Relaxed structures: Pnma LaLuO3(001) on Pn-3m Cu2O(110)

1 cell of LaLuO3(001) on 2 of Cu2O(110), with [100] along [1-10]; the film is strained by +2.2% and +0.7% in the plane and −1.1% along its normal. The learned potential PET-MAD placed the film on the substrate, for up to three pairs of terminations. DFT then relaxed up to 6 Å on each side of the interface, with the rest of the substrate held and the rest of the film rigid, and the same atoms of each slab alone.

The interface (64 Cu, 14 La, 14 Lu and 74 O atoms), relaxed in r2SCAN+rVV10:
166
Lattice="0 5.996 0 -8.4796 0 0 0 0 56" pbc="T T F"
Cu -6.662 3.002 6.782
Cu -2.422 3.002 6.782
O -8.43 3.002 7.435
O -4.191 3.002 7.435
O -6.235 0.005 7.465
O -1.995 0.005 7.465
Cu -5.117 1.411 7.593
Cu -0.877 1.411 7.593
Cu -5.115 4.595 7.598
Cu -0.875 4.595 7.598
Cu -7.337 0.005 8.912
Cu -3.097 0.005 8.912
Cu -7.556 2.997 9.098
Cu -3.316 2.997 9.098
O -8.429 0.005 10.412
O -4.189 0.005 10.412
Cu -5.236 4.486 10.449
Cu -0.996 4.486 10.449
Cu -5.24 1.518 10.454
Cu -1 1.518 10.454
O -6.327 3.004 10.478
O -2.087 3.004 10.478
Cu -7.42 0 11.934
Cu -3.18 0 11.934
Cu -7.42 2.998 11.934
Cu -3.18 2.998 11.934
O -6.36 0 13.432
O -2.12 0 13.432
Cu -5.3 1.499 13.432
Cu -1.06 1.499 13.432
O -4.24 2.998 13.432
O 0 2.998 13.432
Cu -5.3 4.497 13.432
Cu -1.06 4.497 13.432
Cu -7.42 0 14.931
Cu -3.18 0 14.931
Cu -7.42 2.998 14.931
Cu -3.18 2.998 14.931
O -4.24 0 16.43
O 0 0 16.43
Cu -5.3 1.499 16.43
Cu -1.06 1.499 16.43
O -6.36 2.998 16.43
O -2.12 2.998 16.43
Cu -5.3 4.497 16.43
Cu -1.06 4.497 16.43
Cu -7.42 0 17.929
Cu -3.18 0 17.929
Cu -7.42 2.998 17.929
Cu -3.18 2.998 17.929
O -6.36 0 19.428
O -2.12 0 19.428
Cu -5.3 1.499 19.428
Cu -1.06 1.499 19.428
O -4.24 2.998 19.428
O 0 2.998 19.428
Cu -5.3 4.497 19.428
Cu -1.06 4.497 19.428
Cu -7.42 0 20.927
Cu -3.18 0 20.927
Cu -7.42 2.998 20.927
Cu -3.18 2.998 20.927
O -4.24 0 22.426
O 0 0 22.426
Cu -5.3 1.499 22.426
Cu -1.06 1.499 22.426
O -6.36 2.998 22.426
O -2.12 2.998 22.426
Cu -5.3 4.497 22.426
Cu -1.06 4.497 22.426
Cu -7.42 0 23.925
Cu -3.18 0 23.925
Cu -7.42 2.998 23.925
Cu -3.18 2.998 23.925
O -6.154 5.992 25.244
Cu -0.931 1.525 25.333
Cu -0.925 4.467 25.335
O -1.973 5.989 25.281
Cu -5.14 1.536 25.354
Cu -5.133 4.462 25.35
O -8.312 2.996 25.554
O -4.043 2.999 25.582
Cu -7.483 5.993 26.502
Cu -3.304 0.002 26.555
Cu -7.549 3.074 27.277
Cu -3.284 3.082 27.308
O -0.43 0.112 27.671
O -4.654 0.106 27.843
Cu -5.541 1.724 28.249
Cu -1.288 1.715 28.16
Cu -1.329 4.554 28.168
Cu -5.625 4.578 28.29
Cu -7.606 0.328 28.946
O -6.606 3.139 28.92
O -2.256 3.136 28.92
Cu -3.232 0.198 28.997
O -2.255 0.427 30.499
O -6.934 0.403 30.614
O -4.612 2.19 31.044
Lu -6.704 2.492 31.19
Lu -2.529 2.482 31.165
La -0.451 5.253 31.391
La -4.665 5.853 31.559
O -0.376 2.842 31.726
O -6.273 4.266 32.441
O -2.927 4.305 32.388
O -6.326 1.391 33.096
O -2.868 1.4 33.086
O -0.387 5.798 33.571
La -4.606 2.803 33.949
La -0.387 2.259 34.19
Lu -6.751 5.53 34.187
Lu -2.511 5.531 34.187
O -4.626 5.287 34.715
O -1.944 3.736 35.278
O -7.332 3.764 35.305
O -1.963 0.726 35.887
O -7.32 0.765 35.859
O -4.628 2.249 36.335
La -0.389 5.233 36.892
Lu -6.748 2.54 36.999
Lu -2.508 2.54 37.001
La -4.634 5.845 37.108
O -0.392 2.826 37.665
O -6.187 4.32 38.143
O -3.06 4.353 38.118
O -6.184 1.319 38.712
O -3.06 1.356 38.74
O -0.392 5.822 39.191
La -4.631 2.847 39.749
Lu -6.751 5.54 39.858
Lu -2.51 5.539 39.856
La -0.386 2.235 39.964
O -4.63 5.247 40.523
O -1.963 3.724 40.97
O -7.315 3.761 40.998
O -1.963 0.726 41.6
O -7.32 0.765 41.572
O -4.628 2.249 42.048
La -0.389 5.233 42.605
Lu -6.748 2.54 42.712
Lu -2.508 2.54 42.714
La -4.634 5.845 42.821
O -0.392 2.826 43.378
O -3.06 4.353 43.831
O -6.187 4.32 43.856
O -6.159 1.287 44.407
O -3.107 1.304 44.42
O -0.39 5.803 44.919
La -4.635 2.87 45.432
Lu -6.765 5.549 45.6
Lu -2.499 5.554 45.593
La -0.394 2.201 45.733
O -4.631 5.264 46.267
O -7.022 3.553 46.469
O -2.246 3.555 46.464
O -7.34 0.773 47.338
O -1.92 0.774 47.335
O -4.631 2.168 48.159
Lu -6.761 2.729 48.347
Lu -2.504 2.73 48.343
La -4.633 5.712 48.518
La -0.393 5.358 48.633
O -0.393 2.982 48.678
O -6.565 4.685 49.223
O -2.697 4.687 49.22

The strained slab of Pnma LaLuO3(001) alone (14 La, 14 Lu and 42 O atoms), relaxed in r2SCAN+rVV10:
70
Lattice="0 5.996 0 -8.4796 0 0 0 0 32" pbc="T T F"
O -6.959 0.43 6.659
O -2.334 0.429 6.663
O -4.644 2.155 7.171
La -4.645 5.756 7.318
La -0.405 5.387 7.362
Lu -6.744 2.371 7.531
Lu -2.546 2.369 7.537
O -0.405 2.88 7.769
O -6.215 4.307 8.539
O -3.082 4.305 8.541
O -6.459 1.498 9.364
O -2.826 1.498 9.373
O -0.407 5.817 9.619
La -4.645 2.882 10.15
Lu -6.762 5.538 10.278
Lu -2.531 5.534 10.283
La -0.403 2.238 10.407
O -4.648 5.294 10.911
O -7.331 3.786 11.441
O -1.957 3.77 11.431
O -1.978 0.731 12.03
O -7.336 0.771 12.002
O -4.644 2.255 12.478
La -0.405 5.239 13.036
Lu -6.764 2.546 13.142
Lu -2.524 2.546 13.144
La -4.649 5.85 13.252
O -0.408 2.832 13.808
O -6.202 4.325 14.286
O -3.076 4.358 14.261
O -6.2 1.325 14.855
O -3.075 1.361 14.883
O -0.408 5.828 15.334
La -4.646 2.852 15.893
Lu -6.766 5.545 16.001
Lu -2.526 5.545 16
La -0.402 2.241 16.107
O -4.646 5.253 16.666
O -1.978 3.73 17.114
O -7.33 3.767 17.141
O -1.978 0.731 17.743
O -7.336 0.771 17.715
O -4.644 2.255 18.191
La -0.405 5.239 18.749
Lu -6.764 2.546 18.856
Lu -2.524 2.546 18.858
La -4.649 5.85 18.965
O -0.408 2.832 19.521
O -6.202 4.325 19.999
O -3.076 4.358 19.974
O -6.174 1.293 20.551
O -3.122 1.31 20.563
O -0.405 5.809 21.062
La -4.65 2.876 21.576
Lu -6.78 5.555 21.743
Lu -2.514 5.559 21.737
La -0.409 2.207 21.877
O -4.646 5.269 22.41
O -7.038 3.558 22.612
O -2.261 3.561 22.608
O -7.356 0.779 23.481
O -1.935 0.78 23.479
O -4.647 2.174 24.302
Lu -6.777 2.735 24.491
Lu -2.519 2.736 24.486
La -4.649 5.717 24.661
O -0.408 2.988 24.821
La -0.409 5.363 24.776
O -6.581 4.691 25.366
O -2.713 4.692 25.363
